Relaxed structures: Fm-3m LiBr(100) on P63mc CdSe(10-10)

11 cells of LiBr(100) on 5 of CdSe(10-10), with [01-3] along [1-21-3]; the film is strained by −2.3% and −4.2% in the plane and +2.5% along its normal. The learned potential PET-MAD placed the film on the substrate, for up to three pairs of terminations. DFT then relaxed up to 6 Å on each side of the interface, with the rest of the substrate held and the rest of the film rigid, and the same atoms of each slab alone.

The interface (77 Br, 60 Cd, 77 Li and 60 Se atoms), relaxed in r2SCAN+rVV10:
274
Lattice="4.3285 7.0487 0 -17.3138 7.0487 0 0 0 53.76" pbc="T T F"
Se -6.494 4.154 6.984
Se -2.165 4.154 6.984
Se 2.163 4.154 6.984
Se -10.822 11.203 6.984
Se -6.493 11.203 6.984
Cd -15.146 6.535 7.821
Cd -10.818 6.535 7.821
Cd -6.49 6.535 7.821
Cd -2.161 6.535 7.821
Cd 2.167 6.535 7.821
Cd -8.657 3.524 8.332
Cd -4.328 3.524 8.332
Cd 0 3.524 8.332
Cd -12.985 10.572 8.332
Cd -8.657 10.572 8.332
Se 0.001 0.805 8.452
Se -12.984 7.853 8.452
Se -8.656 7.853 8.452
Se -4.327 7.853 8.452
Se 0.001 7.853 8.452
Se -8.658 4.354 10.886
Se -4.329 4.354 10.886
Se -0.001 4.354 10.886
Se -12.986 11.402 10.886
Se -8.658 11.402 10.886
Cd -12.984 7.003 10.972
Cd -8.656 7.003 10.972
Cd -4.328 7.003 10.972
Cd 0.001 7.003 10.972
Cd -12.985 14.052 10.972
Cd -6.493 3.523 12.164
Cd -2.164 3.523 12.164
Cd 2.164 3.523 12.164
Se -15.15 7.919 12.164
Se -10.821 7.919 12.164
Se -6.493 7.919 12.164
Se -2.164 7.919 12.164
Se 2.164 7.919 12.164
Cd -10.821 10.571 12.164
Cd -6.493 10.571 12.164
Se -6.493 4.394 14.663
Se -2.164 4.394 14.663
Se 2.164 4.394 14.663
Cd -15.15 7.047 14.663
Cd -10.821 7.047 14.663
Cd -6.493 7.047 14.663
Cd -2.164 7.047 14.663
Cd 2.164 7.047 14.663
Se -10.821 11.443 14.663
Se -6.493 11.443 14.663
Se 0 0.87 15.912
Cd -4.329 3.523 15.912
Cd 0 3.523 15.912
Se -12.985 7.919 15.912
Se -8.657 7.919 15.912
Se -4.329 7.919 15.912
Se 0 7.919 15.912
Cd -12.985 10.571 15.912
Cd -8.657 10.571 15.912
Cd -4.329 10.571 15.912
Se -8.657 4.394 18.411
Se -4.329 4.394 18.411
Se 0 4.394 18.411
Cd -12.985 7.047 18.411
Cd -8.657 7.047 18.411
Cd -4.328 7.047 18.411
Cd 0 7.047 18.411
Cd 4.328 7.047 18.411
Se -12.985 11.443 18.411
Se -8.657 11.443 18.411
Cd -6.493 3.523 19.661
Cd -2.164 3.523 19.661
Cd 2.164 3.523 19.661
Se -15.15 7.919 19.661
Se -10.821 7.919 19.661
Se -6.493 7.919 19.661
Se -2.164 7.919 19.661
Se 2.164 7.919 19.661
Cd -10.821 10.571 19.661
Cd -6.493 10.571 19.661
Se -6.493 4.394 22.16
Se -2.164 4.394 22.16
Se 2.164 4.394 22.16
Cd -15.15 7.047 22.16
Cd -10.821 7.047 22.16
Cd -6.493 7.047 22.16
Cd -2.164 7.047 22.16
Cd 2.164 7.047 22.16
Se -10.821 11.443 22.16
Se -6.493 11.443 22.16
Se -0.001 0.887 23.352
Cd -8.66 3.534 23.407
Cd 0.001 3.529 23.377
Cd -4.329 3.551 23.423
Se -12.992 7.928 23.388
Se -8.655 7.928 23.375
Se -4.328 7.932 23.366
Se -0.004 7.943 23.382
Cd -12.979 10.575 23.407
Cd -8.656 10.574 23.387
Cd -17.24 7.103 25.84
Se -8.638 4.4 25.93
Se -4.226 4.423 25.95
Se -0.052 4.395 25.892
Cd -13.055 7.144 25.908
Cd -8.615 7.074 25.867
Cd -4.319 7.149 25.87
Cd -0.096 7.075 25.866
Se -12.869 11.469 25.924
Se -8.646 11.49 25.879
Cd -2.117 3.07 26.748
Cd -6.427 3.335 26.829
Cd -10.723 10.261 26.84
Cd -15.111 10.496 26.811
Cd -6.499 10.411 26.939
Se 2.157 7.598 27.096
Se -10.818 7.727 27.116
Se -6.483 7.821 27.179
Se -2.194 7.849 27.2
Se -15.192 7.944 27.2
Br 2.033 4.392 29.546
Br -11.288 4.853 29.484
Li -5.816 6.64 29.524
Br -6.301 3.97 29.634
Li 2.527 7.148 29.616
Li -10.796 7.602 29.646
Li -15.811 8.791 29.733
Li -2.492 8.2 29.777
Br -10.255 10.411 29.772
Br -1.152 2.686 29.936
Br -3.18 5.718 30.069
Li -0.606 5.197 30.243
Li -14.05 5.849 30.166
Br -8.343 7.073 30.222
Br 0.038 7.716 30.207
Br -13.237 8.282 30.21
Br -4.978 8.978 30.237
Br -12.294 13.444 30.17
Li -3.743 3.222 30.332
Li -8.816 4.49 30.277
Li -7.596 9.529 30.285
Li -12.802 10.896 30.293
Li -3.173 5.836 32.715
Li -1.144 2.542 32.803
Br -13.937 5.731 32.848
Li -8.24 7.061 32.828
Li 0.024 7.699 32.826
Li -13.357 8.325 32.814
Li -5.049 8.911 32.834
Li -12.223 13.529 32.78
Br -3.723 3.24 32.913
Br -8.852 4.488 32.906
Br -0.559 5.112 32.876
Br -5.713 6.393 32.941
Br 2.562 7.05 32.924
Br -10.803 7.692 32.945
Br -2.508 8.367 32.934
Br -15.907 9.017 32.861
Br -7.673 9.675 32.879
Br -12.776 10.911 32.905
Li -10.236 10.231 32.987
Li -6.278 3.865 33.063
Li 1.976 4.51 33.057
Li -11.384 5.171 33.075
Br -1.166 2.576 35.7
Li -3.724 3.216 35.7
Br -6.282 3.857 35.7
Li -8.84 4.498 35.7
Br 1.981 4.498 35.7
Br -11.397 5.139 35.7
Li -0.576 5.139 35.7
Li -13.955 5.779 35.7
Br -3.134 5.779 35.7
Li -5.692 6.42 35.7
Br -8.25 7.061 35.7
Li 2.572 7.061 35.7
Li -10.807 7.702 35.7
Br 0.014 7.702 35.7
Br -13.365 8.343 35.7
Li -2.544 8.343 35.7
Li -15.923 8.983 35.7
Br -5.101 8.983 35.7
Li -7.659 9.624 35.7
Br -10.217 10.265 35.7
Li -12.775 10.906 35.7
Br -12.184 13.469 35.7
Li -1.166 2.576 38.489
Br -3.724 3.216 38.489
Li -6.282 3.857 38.489
Br -8.84 4.498 38.489
Li 1.981 4.498 38.489
Li -11.397 5.139 38.489
Br -0.576 5.139 38.489
Br -13.955 5.779 38.489
Li -3.134 5.779 38.489
Br -5.692 6.42 38.489
Li -8.25 7.061 38.489
Br 2.572 7.061 38.489
Br -10.807 7.702 38.489
Li 0.014 7.702 38.489
Li -13.365 8.343 38.489
Br -2.544 8.343 38.489
Br -15.923 8.983 38.489
Li -5.101 8.983 38.489
Br -7.659 9.624 38.489
Li -10.217 10.265 38.489
Br -12.775 10.906 38.489
Li -12.184 13.469 38.489
Br -1.166 2.576 41.277
Li -3.724 3.216 41.277
Br -6.282 3.857 41.277
Li -8.84 4.498 41.277
Br 1.981 4.498 41.277
Br -11.397 5.139 41.277
Li -0.576 5.139 41.277
Li -13.955 5.779 41.277
Br -3.134 5.779 41.277
Li -5.692 6.42 41.277
Br -8.25 7.061 41.277
Li 2.572 7.061 41.277
Li -10.807 7.702 41.277
Br 0.014 7.702 41.277
Br -13.365 8.343 41.277
Li -2.544 8.343 41.277
Li -15.923 8.983 41.277
Br -5.101 8.983 41.277
Li -7.659 9.624 41.277
Br -10.217 10.265 41.277
Li -12.775 10.906 41.277
Br -12.184 13.469 41.277
Br -3.729 3.216 44.009
Br -8.845 4.498 44.009
Br -0.581 5.139 44.009
Br -13.96 5.78 44.009
Br -5.697 6.42 44.009
Br 2.566 7.061 44.009
Br -10.812 7.702 44.009
Br -2.549 8.343 44.009
Br -15.928 8.984 44.009
Br -7.664 9.624 44.009
Br -12.78 10.906 44.009
Li -1.169 2.579 44.128
Li -6.284 3.861 44.128
Li 1.979 4.502 44.128
Li -11.399 5.142 44.128
Li -3.136 5.783 44.128
Li -8.252 7.065 44.128
Li 0.012 7.705 44.128
Li -13.367 8.346 44.128
Li -5.104 8.987 44.128
Li -10.219 10.269 44.128
Li -12.186 13.473 44.128
Li -3.715 3.215 46.593
Li -8.831 4.496 46.593
Li -0.567 5.137 46.593
Li -13.946 5.778 46.593
Li -5.683 6.418 46.593
Li 2.581 7.059 46.593
Li -10.798 7.7 46.593
Li -2.535 8.341 46.593
Li -15.914 8.982 46.593
Li -7.65 9.622 46.593
Li -12.766 10.904 46.593
Br -1.157 2.571 46.853
Br -6.273 3.852 46.853
Br 1.991 4.493 46.853
Br -11.388 5.134 46.853
Br -3.125 5.775 46.853
Br -8.24 7.056 46.853
Br 0.023 7.697 46.853
Br -13.356 8.338 46.853
Br -5.092 8.979 46.853
Br -10.208 10.26 46.853
Br -12.175 13.464 46.853

The strained slab of Fm-3m LiBr(100) alone (77 Br and 77 Li atoms), relaxed in r2SCAN+rVV10:
154
Lattice="4.3285 7.0487 0 -17.3138 7.0487 0 0 0 30.24" pbc="T T F"
Br -6.282 3.859 6.747
Br 1.982 4.501 6.748
Br -11.401 5.142 6.746
Br -3.134 5.783 6.75
Br 0.014 7.707 6.746
Br -13.371 8.347 6.744
Br -5.104 8.987 6.75
Br -12.184 13.473 6.746
Br -1.161 2.578 6.752
Br -8.251 7.062 6.752
Br -10.218 10.263 6.75
Li -3.716 3.223 7.016
Li -8.843 4.503 7.018
Li -0.572 5.142 7.019
Li -13.959 5.781 7.021
Li -5.692 6.423 7.019
Li 2.572 7.066 7.017
Li -10.813 7.705 7.018
Li -2.545 8.347 7.017
Li -15.904 8.982 7.025
Li -7.663 9.627 7.019
Li -12.767 10.912 7.017
Li -1.165 2.582 9.474
Li -6.28 3.864 9.472
Li 1.979 4.508 9.47
Li -11.399 5.144 9.473
Li -3.134 5.782 9.475
Li -8.247 7.065 9.475
Li 0.008 7.711 9.468
Li -13.366 8.352 9.483
Li -5.103 8.991 9.475
Li -10.22 10.263 9.49
Li -12.19 13.476 9.484
Br -3.724 3.218 9.6
Br -8.841 4.501 9.602
Br -0.576 5.145 9.601
Br -13.957 5.786 9.601
Br -5.692 6.423 9.602
Br 2.574 7.066 9.603
Br -10.809 7.706 9.6
Br -2.545 8.349 9.6
Br -15.922 8.989 9.602
Br -7.662 9.628 9.602
Br -12.775 10.909 9.599
Br -1.169 2.581 12.344
Li -3.727 3.222 12.344
Br -6.285 3.863 12.344
Li -8.842 4.503 12.344
Br 1.979 4.503 12.344
Br -11.4 5.144 12.344
Li -0.579 5.144 12.344
Li -13.958 5.785 12.344
Br -3.137 5.785 12.344
Li -5.694 6.426 12.344
Br -8.252 7.067 12.344
Li 2.569 7.067 12.344
Li -10.81 7.707 12.344
Br 0.011 7.707 12.344
Br -13.368 8.348 12.344
Li -2.546 8.348 12.344
Li -15.925 8.989 12.344
Br -5.104 8.989 12.344
Li -7.662 9.63 12.344
Br -10.22 10.271 12.344
Li -12.777 10.911 12.344
Br -12.187 13.475 12.344
Li -1.169 2.581 15.132
Br -3.727 3.222 15.132
Li -6.285 3.863 15.132
Br -8.842 4.503 15.132
Li 1.979 4.503 15.132
Li -11.4 5.144 15.132
Br -0.579 5.144 15.132
Br -13.958 5.785 15.132
Li -3.137 5.785 15.132
Br -5.694 6.426 15.132
Li -8.252 7.067 15.132
Br 2.569 7.067 15.132
Br -10.81 7.707 15.132
Li 0.011 7.707 15.132
Li -13.368 8.348 15.132
Br -2.546 8.348 15.132
Br -15.925 8.989 15.132
Li -5.104 8.989 15.132
Br -7.662 9.63 15.132
Li -10.22 10.271 15.132
Br -12.777 10.911 15.132
Li -12.187 13.475 15.132
Br -1.169 2.581 17.92
Li -3.727 3.222 17.92
Br -6.285 3.863 17.92
Li -8.842 4.503 17.92
Br 1.979 4.503 17.92
Br -11.4 5.144 17.92
Li -0.579 5.144 17.92
Li -13.958 5.785 17.92
Br -3.137 5.785 17.92
Li -5.694 6.426 17.92
Br -8.252 7.067 17.92
Li 2.569 7.067 17.92
Li -10.81 7.707 17.92
Br 0.011 7.707 17.92
Br -13.368 8.348 17.92
Li -2.546 8.348 17.92
Li -15.925 8.989 17.92
Br -5.104 8.989 17.92
Li -7.662 9.63 17.92
Br -10.22 10.271 17.92
Li -12.777 10.911 17.92
Br -12.187 13.475 17.92
Br -3.732 3.222 20.653
Br -8.848 4.504 20.653
Br -0.584 5.144 20.653
Br -13.963 5.785 20.653
Br -5.7 6.426 20.653
Br 2.564 7.067 20.653
Br -10.815 7.707 20.653
Br -2.552 8.348 20.653
Br -15.931 8.989 20.653
Br -7.667 9.63 20.653
Br -12.783 10.912 20.653
Li -1.171 2.585 20.771
Li -6.287 3.866 20.771
Li 1.977 4.507 20.771
Li -11.402 5.148 20.771
Li -3.139 5.789 20.771
Li -8.254 7.07 20.771
Li 0.009 7.711 20.771
Li -13.37 8.352 20.771
Li -5.106 8.992 20.771
Li -10.222 10.274 20.771
Li -12.189 13.478 20.771
Li -3.718 3.22 23.236
Li -8.833 4.502 23.236
Li -0.57 5.142 23.236
Li -13.949 5.783 23.236
Li -5.685 6.424 23.236
Li 2.578 7.065 23.236
Li -10.801 7.706 23.236
Li -2.537 8.346 23.236
Li -15.916 8.987 23.236
Li -7.653 9.628 23.236
Li -12.768 10.909 23.236
Br -1.16 2.576 23.496
Br -6.275 3.858 23.496
Br 1.988 4.499 23.496
Br -11.391 5.139 23.496
Br -3.127 5.78 23.496
Br -8.243 7.062 23.496
Br 0.021 7.703 23.496
Br -13.358 8.343 23.496
Br -5.095 8.984 23.496
Br -10.21 10.266 23.496
Br -12.178 13.47 23.496
